Relaxed structures from a DFT study of an ordered monolayer of the alcohol C10H5F17O (R-OH → RO* + H*, R = 1H,1H,2H,2H-perfluorodecyl, H* on a surface anion) on bare monoclinic WO3(001)

They can include metastable forms, forms that only their symmetry keeps from distorting, and reference structures, such as a clean host or a free molecule. Many lattices were held, and may come from another functional. Learned potentials proposed many of the starting structures, and made any amorphous part.

A slab (20 C, 34 F, 10 H, 50 O and 16 W atoms), relaxed in rev-vdW-DF2 with the first 32 atoms held:
130
Lattice="5.1873 5.2081 0 -5.2289 5.2081 0 0 0 48" pbc="T T F"
O -1.098 1.441 1.007
O -0.805 6.32 1
O -2.29 4.812 2.746
O 2.88 4.854 2.699
W -1.08 6.256 2.661
W 4.048 6.331 2.661
O -4.856 5.127 2.781
O -2.564 7.489 2.782
O 0.109 2.528 3.24
O 0.368 5.108 3.168
O 2.628 7.508 3.171
O 0.051 7.768 3.194
W 1.564 3.659 3.407
W -3.744 3.763 3.408
O 4.067 5.947 4.964
O -1.424 6.228 4.976
O 1.916 3.687 5.095
O -3.694 4.072 5.104
W -1.072 1.102 6.664
O 0.459 2.131 6.727
O -2.209 2.538 6.728
O 0.05 4.708 6.725
W -1.014 6.202 6.665
O 0.395 7.387 6.666
O 2.626 5.152 7.223
O -2.19 7.699 7.233
O -0.018 9.959 7.222
W 1.601 3.622 7.293
W -3.709 3.694 7.293
O -2.533 5.107 7.284
O -0.984 1.367 8.868
O -0.675 6.237 8.857
O 1.192 3.569 9.011
O 1.496 8.44 8.999
O 3.115 4.641 10.522
O -2.041 4.586 10.59
O -4.636 5.105 10.629
W 4.222 6.134 10.585
W -1.034 6.15 10.59
O -2.551 7.247 10.642
O 0.545 5.131 11.11
O 2.683 7.22 11.125
O 0.099 2.459 11.225
W 1.588 3.575 11.161
O 0.028 7.718 11.158
W 1.589 8.734 11.16
O 4.191 5.707 12.754
O -1.369 6.03 12.753
O 2.035 3.602 12.875
O -3.491 3.933 12.881
O 0.124 2.457 14.372
O 0.048 7.72 14.434
W -1 6.201 14.473
W 4.205 6.185 14.457
O 2.658 7.25 14.492
O 0.517 5.077 14.552
O -4.71 5.091 15.017
O -2.547 7.224 14.958
W -3.572 3.587 15.059
W 1.62 3.579 15.056
O -2.036 4.647 15.156
O 3.099 4.717 15.196
O -0.886 1.57 16.652
O 1.112 3.415 16.731
O -0.583 6.478 16.689
O 1.406 8.301 16.734
H -0.15 2.227 16.831
H 0.181 7.093 16.896
H -1.823 5.06 17.468
H 3.284 5.222 17.49
C -1.019 5.714 17.834
C 4.085 5.91 17.789
H 4.999 5.329 17.991
H -0.187 5.09 18.187
H -2.276 7.351 18.526
H -2.272 2.291 18.664
C -1.527 6.651 18.931
C -1.525 1.548 18.988
H -0.665 2.082 19.426
H -0.697 7.236 19.361
F -3.359 5.275 19.564
F 1.848 5.335 19.571
C -2.179 5.836 20.033
C 3.029 5.886 20.053
F -1.359 4.785 20.395
F 3.856 4.826 20.367
F 1.818 2.43 20.934
F 1.782 7.647 20.998
C -2.512 6.67 21.311
C 2.691 6.68 21.354
F -1.356 7.281 21.712
F -1.344 2.085 21.766
F -4.273 5.29 22.117
F 0.947 5.264 22.134
C -3.105 5.869 22.525
C 2.106 5.855 22.551
F -2.216 4.89 22.863
F 3.007 4.883 22.879
F 0.948 2.509 23.477
F 0.899 7.678 23.507
C -3.391 6.735 23.808
C 1.804 6.71 23.838
F -2.22 7.312 24.206
F 2.964 7.305 24.239
F 0.078 0.134 24.628
F 0.061 5.296 24.654
C -3.976 5.916 25.02
C 1.228 5.885 25.048
F -3.087 4.932 25.344
F 2.128 4.912 25.377
F 0.071 2.542 25.998
F 0.041 7.725 26.01
C 0.977 1.567 26.309
C 0.942 6.749 26.331
F 2.142 2.156 26.707
F 2.107 7.337 26.733
F -0.814 5.362 27.18
F 4.418 5.376 27.161
C 0.411 0.749 27.521
C 0.366 5.943 27.544
F -3.926 4.982 27.864
F 1.253 4.967 27.9
F -0.75 2.581 28.578
F -0.803 7.783 28.575
C 0.137 1.59 28.814
C 0.086 6.798 28.827
F 1.279 2.125 29.295
F 1.225 7.344 29.304
F -0.383 0.762 29.749
F -0.432 5.98 29.771

A slab (20 C, 34 F, 10 H, 50 O and 16 W atoms), relaxed in rev-vdW-DF2 with the first 32 atoms held:
130
Lattice="5.1873 5.2081 0 -5.2289 5.2081 0 0 0 48" pbc="T T F"
O -1.098 1.441 1.007
O -0.805 6.32 1
O -2.29 4.812 2.746
O 2.88 4.854 2.699
W -1.08 6.256 2.661
W 4.048 6.331 2.661
O -4.856 5.127 2.781
O -2.564 7.489 2.782
O 0.109 2.528 3.24
O 0.368 5.108 3.168
O 2.628 7.508 3.171
O 0.051 7.768 3.194
W 1.564 3.659 3.407
W -3.744 3.763 3.408
O 4.067 5.947 4.964
O -1.424 6.228 4.976
O 1.916 3.687 5.095
O -3.694 4.072 5.104
W -1.072 1.102 6.664
O 0.459 2.131 6.727
O -2.209 2.538 6.728
O 0.05 4.708 6.725
W -1.014 6.202 6.665
O 0.395 7.387 6.666
O 2.626 5.152 7.223
O -2.19 7.699 7.233
O -0.018 9.959 7.222
W 1.601 3.622 7.293
W -3.709 3.694 7.293
O -2.533 5.107 7.284
O -0.984 1.367 8.868
O -0.675 6.237 8.857
O 1.186 3.573 9.01
O 1.5 8.443 8.999
O 3.109 4.642 10.512
O -2.041 4.591 10.602
O -4.636 5.104 10.633
W 4.22 6.13 10.584
W -1.044 6.167 10.589
O -2.559 7.251 10.624
O 0.538 5.135 11.121
O 2.681 7.218 11.122
O 0.097 2.458 11.231
W 1.577 3.584 11.16
O 0.025 7.722 11.15
W 1.594 8.734 11.162
O 4.19 5.693 12.74
O -1.385 6.065 12.761
O 2.051 3.599 12.866
O -3.487 3.92 12.887
O 0.667 1.939 14.416
O 0.586 7.204 14.36
W -0.836 0.86 14.462
O -1.966 2.392 14.525
O 0.177 4.559 14.518
W -0.9 6.109 14.462
O -1.989 7.595 15.005
O 0.15 9.767 14.997
W -3.451 3.473 15.052
W 1.711 3.516 15.052
O 2.788 5.046 15.143
O -2.349 4.976 15.208
O -0.672 1.354 16.693
O 1.242 3.265 16.725
O -0.327 6.211 16.691
O 1.577 8.142 16.714
H 0.405 6.88 16.842
H 0.032 2.049 16.871
H 3.813 4.769 17.344
H -2.18 5.732 17.393
H -4.883 5.053 17.734
C 4.536 5.518 17.693
C -1.314 6.307 17.747
H -1.618 7.357 17.882
H -0.229 4.764 18.81
H 3.261 6.758 18.935
C -0.754 5.707 19.036
C 4.12 6.076 19.053
H -0.242 1.421 19.529
F -2.715 4.432 19.462
F 2.52 4.372 19.478
H -0.042 6.394 19.52
F -0.581 9.131 19.922
C 3.696 4.93 19.953
C -1.887 5.407 19.998
F -2.675 6.53 20.179
F -0.791 3.687 21.179
C -1.394 4.903 21.392
C 3.474 5.361 21.434
F 2.488 6.316 21.425
F -0.449 5.781 21.846
F -0.55 0.73 21.869
F 1.907 3.664 21.997
F -3.473 3.922 22.009
C 3.074 4.222 22.435
F -1.172 8.483 22.413
C -2.497 4.745 22.496
F -3.032 5.978 22.734
F -1.478 2.913 23.631
C -1.982 4.16 23.862
C 2.874 4.692 23.922
F 1.89 5.637 23.943
F -0.98 4.965 24.322
F 4.042 5.251 24.355
F 1.313 2.973 24.49
F 1.104 8.446 24.525
C 2.481 3.536 24.917
F -1.761 7.801 24.893
C -3.087 4.053 24.979
F -3.598 5.298 25.205
F -2.038 2.243 26.128
C -2.566 3.483 26.348
C 2.281 4.005 26.403
F 1.286 4.939 26.431
F -1.585 4.306 26.821
F 3.441 4.576 26.844
F 0.706 2.314 27.021
F 0.572 7.675 27.047
C 1.898 2.86 27.402
F -2.369 7.1 27.38
C 1.526 8.557 27.461
F -4.243 4.564 27.68
F 2.698 6.869 28.727
C 2.061 8.055 28.846
C 1.744 3.314 28.893
F 0.819 4.29 29.015
F -2.28 3.746 29.392
F 2.92 3.756 29.388
F 1.343 2.244 29.618
F 1.002 7.896 29.672

A slab (20 C, 34 F, 10 H, 50 O and 16 W atoms), relaxed in rev-vdW-DF2 with the first 32 atoms held:
130
Lattice="5.1873 5.2081 0 -5.2289 5.2081 0 0 0 48" pbc="T T F"
O -1.098 1.441 1.007
O -0.805 6.32 1
O -2.29 4.812 2.746
O 2.88 4.854 2.699
W -1.08 6.256 2.661
W 4.048 6.331 2.661
O -4.856 5.127 2.781
O -2.564 7.489 2.782
O 0.109 2.528 3.24
O 0.368 5.108 3.168
O 2.628 7.508 3.171
O 0.051 7.768 3.194
W 1.564 3.659 3.407
W -3.744 3.763 3.408
O 4.067 5.947 4.964
O -1.424 6.228 4.976
O 1.916 3.687 5.095
O -3.694 4.072 5.104
W -1.072 1.102 6.664
O 0.459 2.131 6.727
O -2.209 2.538 6.728
O 0.05 4.708 6.725
W -1.014 6.202 6.665
O 0.395 7.387 6.666
O 2.626 5.152 7.223
O -2.19 7.699 7.233
O -0.018 9.959 7.222
W 1.601 3.622 7.293
W -3.709 3.694 7.293
O -2.533 5.107 7.284
O -0.984 1.367 8.868
O -0.675 6.237 8.857
O 1.184 3.573 9.01
O 1.499 8.441 8.998
O 3.105 4.644 10.512
O -2.045 4.59 10.599
O -4.642 5.104 10.625
W 4.215 6.132 10.584
W -1.045 6.163 10.589
O -2.559 7.25 10.615
O 0.536 5.129 11.13
O 2.679 7.224 11.128
O 0.097 2.455 11.232
W 1.578 3.579 11.161
O 0.024 7.72 11.151
W 1.588 8.738 11.159
O 4.182 5.695 12.742
O -1.394 6.06 12.755
O 2.068 3.577 12.864
O -3.509 3.943 12.881
O 0.569 7.216 14.344
O 0.649 1.939 14.427
W -0.879 6.07 14.448
W -0.885 0.896 14.459
O -2.002 2.404 14.483
O 0.191 4.543 14.47
W -3.497 3.51 15.042
O -1.984 7.57 15.034
O 0.133 9.794 15.018
W 1.736 3.481 15.052
O 2.777 5.04 15.136
O -2.342 4.969 15.211
O -0.251 6.134 16.641
O -0.758 1.408 16.686
O 1.238 3.27 16.722
H 0.457 6.839 16.745
O 1.554 8.15 16.698
H -0.033 2.074 16.868
H -0.351 9.92 17.393
H -1.896 7.072 17.522
C 4.339 5.613 17.732
C -1.192 6.251 17.737
H -1.744 5.301 17.773
H 3.273 5.361 17.838
H 0.398 7.23 18.843
H 0.717 1.401 18.873
C -0.236 0.872 19.044
C -0.414 6.506 19.027
F -1.431 2.946 19.258
H 0.039 5.579 19.412
F -1.869 8.291 19.621
H -0.041 10.395 19.642
C -1.134 1.754 19.896
F 2.847 6.33 20.13
C -1.318 7.102 20.082
F -2.375 6.252 20.345
F 0.568 2.969 20.989
F 0.426 8.318 21.096
C -0.453 2.095 21.269
C -0.564 7.415 21.41
F 0.089 0.935 21.758
F 0.026 6.257 21.831
F -1.924 3.854 21.905
F 3.242 3.966 22.143
C -1.354 2.712 22.394
C -1.427 8.006 22.577
F 2.848 7.024 22.694
F -2.42 7.114 22.863
F 0.388 3.977 23.432
F 0.386 9.167 23.608
C -0.573 3.053 23.723
C -0.622 8.292 23.898
F 0.029 1.912 24.169
F -0.08 7.117 24.328
F -2.051 4.774 24.462
F 3.192 4.864 24.633
C -1.464 3.619 24.891
C -1.488 8.899 25.063
F -2.436 2.706 25.182
F 2.738 2.813 25.357
F 0.327 4.818 25.938
F -4.891 4.897 26.089
C -0.666 3.922 26.216
C -0.676 9.19 26.378
F -0.103 2.762 26.663
F -0.087 8.032 26.798
F -2.075 5.7 26.98
F 3.092 5.703 27.173
C -1.535 4.513 27.379
C 3.695 4.543 27.563
F -2.543 3.641 27.678
F 2.735 3.631 27.897
F 0.262 5.649 28.521
F 0.286 0.558 28.641
C -0.758 4.784 28.712
C 4.505 4.853 28.868
F -0.272 3.637 29.232
F -0.163 8.939 29.367
F -1.624 5.329 29.597
F 3.645 5.354 29.784

A slab (10 C, 17 F, 5 H, 49 O and 16 W atoms), relaxed in rev-vdW-DF2 with the first 32 atoms held:
97
Lattice="5.1873 5.2081 0 -5.2289 5.2081 0 0 0 48" pbc="T T F"
O -1.098 1.441 1.007
O -0.805 6.32 1
O -2.29 4.812 2.746
O 2.88 4.854 2.699
W -1.08 6.256 2.661
W 4.048 6.331 2.661
O -4.856 5.127 2.781
O -2.564 7.489 2.782
O 0.109 2.528 3.24
O 0.368 5.108 3.168
O 2.628 7.508 3.171
O 0.051 7.768 3.194
W 1.564 3.659 3.407
W -3.744 3.763 3.408
O 4.067 5.947 4.964
O -1.424 6.228 4.976
O 1.916 3.687 5.095
O -3.694 4.072 5.104
W -1.072 1.102 6.664
O 0.459 2.131 6.727
O -2.209 2.538 6.728
O 0.05 4.708 6.725
W -1.014 6.202 6.665
O 0.395 7.387 6.666
O 2.626 5.152 7.223
O -2.19 7.699 7.233
O -0.018 9.959 7.222
W 1.601 3.622 7.293
W -3.709 3.694 7.293
O -2.533 5.107 7.284
O -0.984 1.367 8.868
O -0.675 6.237 8.857
O 1.191 3.593 9.011
O 1.515 8.454 9.002
O -2.047 4.617 10.645
O 3.106 4.665 10.565
O -4.635 5.117 10.635
W 4.233 6.149 10.59
W -1.047 6.201 10.581
O -2.565 7.274 10.618
O 0.523 5.157 11.142
O 0.021 7.742 11.126
O 0.081 2.479 11.211
W 1.567 3.61 11.18
O 2.683 7.233 11.152
W 1.602 8.748 11.184
O 4.263 5.721 12.787
O -1.404 6.148 12.751
O 1.987 3.57 12.891
O -3.55 3.914 12.915
O -2.008 2.416 14.502
W 4.274 6.079 14.517
W -0.992 6.168 14.451
O 0.616 1.972 14.594
O 0.528 7.228 14.567
O 0.114 4.637 14.658
O 2.747 5.045 15.049
W -3.48 3.51 15.128
O -2.016 7.608 15.116
O 0.145 9.82 15.145
W 1.616 3.523 15.16
O -2.376 5.039 15.187
O -1.016 1.385 16.763
O 1.845 8.222 16.788
O 1.31 3.466 16.855
H -1.841 1.877 17.01
H -0.931 9.132 17.083
H -4.613 5.807 17.727
F -0.547 6.917 17.83
C -0.467 0.664 17.9
C 4.082 4.485 18.002
H 2.988 4.563 18.102
H -0.643 1.272 18.799
C -0.926 7.362 19.076
F -1.192 4.541 19.185
F -2.275 7.163 19.193
C -0.645 8.898 19.187
F 0.719 9.047 19.363
F 1.108 6.275 19.7
C -0.174 6.484 20.138
F 0.98 3.561 20.232
F 3.975 4.136 20.345
C -0.841 5.087 20.389
F -1.623 2.439 20.965
F 0.577 1.012 21.069
C 0.102 4.082 21.139
F -1.967 5.272 21.137
F -0.128 7.152 21.325
C -0.662 2.898 21.827
F 0.799 4.755 22.098
C 0.27 1.698 22.206
F 1.426 2.173 22.756
F 3.57 5.566 22.848
F -1.268 3.358 22.957
C -0.361 0.688 23.222
F 0.355 9.986 23.254
F -0.397 1.22 24.462

A slab (10 C, 17 F, 5 H, 49 O and 16 W atoms), relaxed in rev-vdW-DF2 with the first 32 atoms held:
97
Lattice="5.1873 5.2081 0 -5.2289 5.2081 0 0 0 48" pbc="T T F"
O -1.098 1.441 1.007
O -0.805 6.32 1
O -2.29 4.812 2.746
O 2.88 4.854 2.699
W -1.08 6.256 2.661
W 4.048 6.331 2.661
O -4.856 5.127 2.781
O -2.564 7.489 2.782
O 0.109 2.528 3.24
O 0.368 5.108 3.168
O 2.628 7.508 3.171
O 0.051 7.768 3.194
W 1.564 3.659 3.407
W -3.744 3.763 3.408
O 4.067 5.947 4.964
O -1.424 6.228 4.976
O 1.916 3.687 5.095
O -3.694 4.072 5.104
W -1.072 1.102 6.664
O 0.459 2.131 6.727
O -2.209 2.538 6.728
O 0.05 4.708 6.725
W -1.014 6.202 6.665
O 0.395 7.387 6.666
O 2.626 5.152 7.223
O -2.19 7.699 7.233
O -0.018 9.959 7.222
W 1.601 3.622 7.293
W -3.709 3.694 7.293
O -2.533 5.107 7.284
O -0.984 1.367 8.868
O -0.675 6.237 8.857
O 1.185 3.594 9.011
O 1.509 8.453 9.001
O -2.05 4.614 10.643
O 3.1 4.659 10.553
W 4.224 6.144 10.589
W -1.054 6.198 10.58
O -2.571 7.275 10.606
O -4.642 5.112 10.652
O 0.516 5.149 11.144
O 2.681 7.225 11.131
O 0.018 7.734 11.128
O 0.081 2.474 11.217
W 1.562 3.606 11.174
W 1.598 8.743 11.185
O -1.435 6.166 12.746
O 4.215 5.72 12.79
O 1.998 3.578 12.888
O -3.523 3.886 12.912
O 0.132 2.432 14.44
W 4.251 6.098 14.516
W -1.095 6.223 14.461
O 0.461 5.116 14.587
O 2.713 7.245 14.604
O 0.045 7.676 14.71
W 1.531 3.614 15.098
O -2.018 4.688 15.147
O -4.696 5.052 15.068
O -2.537 7.251 15.1
W -3.522 3.51 15.177
O 3.067 4.704 15.161
O -0.885 1.437 16.788
O 1.046 3.535 16.767
H -0.446 2.321 16.885
O 1.632 8.427 16.871
H -0.903 9.123 17.019
H -4.523 5.675 17.758
F -0.691 6.919 17.762
C -0.376 0.62 17.892
C 4.068 4.499 17.91
H 2.978 4.66 17.915
H -0.555 1.189 18.814
F -1.366 4.518 19.013
F -2.494 7.194 19.017
C -1.135 7.361 18.989
C -0.821 8.89 19.14
F 0.514 8.999 19.475
F 0.844 6.27 19.748
C -0.469 6.46 20.085
F 0.708 3.536 20.239
F 3.683 4.139 20.225
C -1.136 5.052 20.252
F -1.904 2.371 20.751
F -2.328 5.207 20.894
F 0.296 0.986 21.1
C -0.244 4.051 21.074
F -0.536 7.105 21.285
C -1.046 2.86 21.699
F 0.37 4.73 22.084
C -0.132 1.686 22.189
F 3.133 5.54 22.684
F 0.958 2.193 22.836
F -1.771 3.319 22.759
C 4.348 5.891 23.16
F -0.117 9.99 23.274
F -0.988 1.231 24.384

A slab (10 C, 17 F, 5 H, 49 O and 16 W atoms), relaxed in rev-vdW-DF2 with the first 32 atoms held:
97
Lattice="5.1873 5.2081 0 -5.2289 5.2081 0 0 0 48" pbc="T T F"
O -1.098 1.441 1.007
O -0.805 6.32 1
O -2.29 4.812 2.746
O 2.88 4.854 2.699
W -1.08 6.256 2.661
W 4.048 6.331 2.661
O -4.856 5.127 2.781
O -2.564 7.489 2.782
O 0.109 2.528 3.24
O 0.368 5.108 3.168
O 2.628 7.508 3.171
O 0.051 7.768 3.194
W 1.564 3.659 3.407
W -3.744 3.763 3.408
O 4.067 5.947 4.964
O -1.424 6.228 4.976
O 1.916 3.687 5.095
O -3.694 4.072 5.104
W -1.072 1.102 6.664
O 0.459 2.131 6.727
O -2.209 2.538 6.728
O 0.05 4.708 6.725
W -1.014 6.202 6.665
O 0.395 7.387 6.666
O 2.626 5.152 7.223
O -2.19 7.699 7.233
O -0.018 9.959 7.222
W 1.601 3.622 7.293
W -3.709 3.694 7.293
O -2.533 5.107 7.284
O -0.984 1.367 8.868
O -0.675 6.237 8.857
O 1.191 3.586 9.013
O 1.528 8.458 9.001
O 3.107 4.648 10.547
O -4.63 5.115 10.631
W 4.227 6.132 10.576
W -1.026 6.219 10.596
O -2.566 7.264 10.618
O -2.029 4.622 10.682
O 0.536 5.147 11.148
O 2.688 7.222 11.141
O 0.031 7.749 11.098
O 0.08 2.468 11.217
W -3.559 3.548 11.183
W 1.563 3.591 11.178
O 4.241 5.683 12.736
O -1.343 6.219 12.8
O 2.004 3.546 12.893
O -3.55 3.879 12.914
O 0.136 4.604 14.492
W 4.272 6.023 14.452
W -0.955 6.135 14.522
O 0.588 1.938 14.639
O 0.546 7.249 14.594
O -1.978 2.375 14.652
W 1.628 3.505 15.114
O -2.431 5.035 15.079
O 2.746 5.063 15.063
W -3.486 3.491 15.176
O -2.052 7.612 15.163
O 0.096 9.822 15.156
O 1.166 3.609 16.786
O -0.501 5.904 16.785
O 1.795 8.379 16.866
H 0.023 5.098 17.02
H -1.158 8.406 17.196
H -2.35 6.254 17.689
C -1.282 6.389 17.922
F 3.452 5.331 17.985
C -0.914 7.855 18.115
H 0.171 7.941 18.27
H -1.024 5.776 18.798
C 3.849 4.882 19.223
F 2.291 3.093 19.348
C -1.579 8.541 19.283
F -0.04 10.345 19.348
F -1.1 2.464 19.363
F 1.78 5.893 19.848
F -3.318 3.41 20.328
C 3.065 5.717 20.294
F -1.033 8.09 20.47
C -1.483 1.919 20.557
F -0.715 4.555 21.124
F -2.9 5.987 21.058
F -0.381 1.753 21.345
C -2.456 2.92 21.267
F 3.025 5.038 21.473
C -1.721 4.127 21.949
C -2.667 5.341 22.234
F 2.02 7.462 22.22
F -3.854 4.883 22.733
F -0.814 6.69 22.955
F -1.174 3.705 23.124
F -2.844 7.506 23.195
C -2.096 6.382 23.254
F -2.148 5.895 24.512
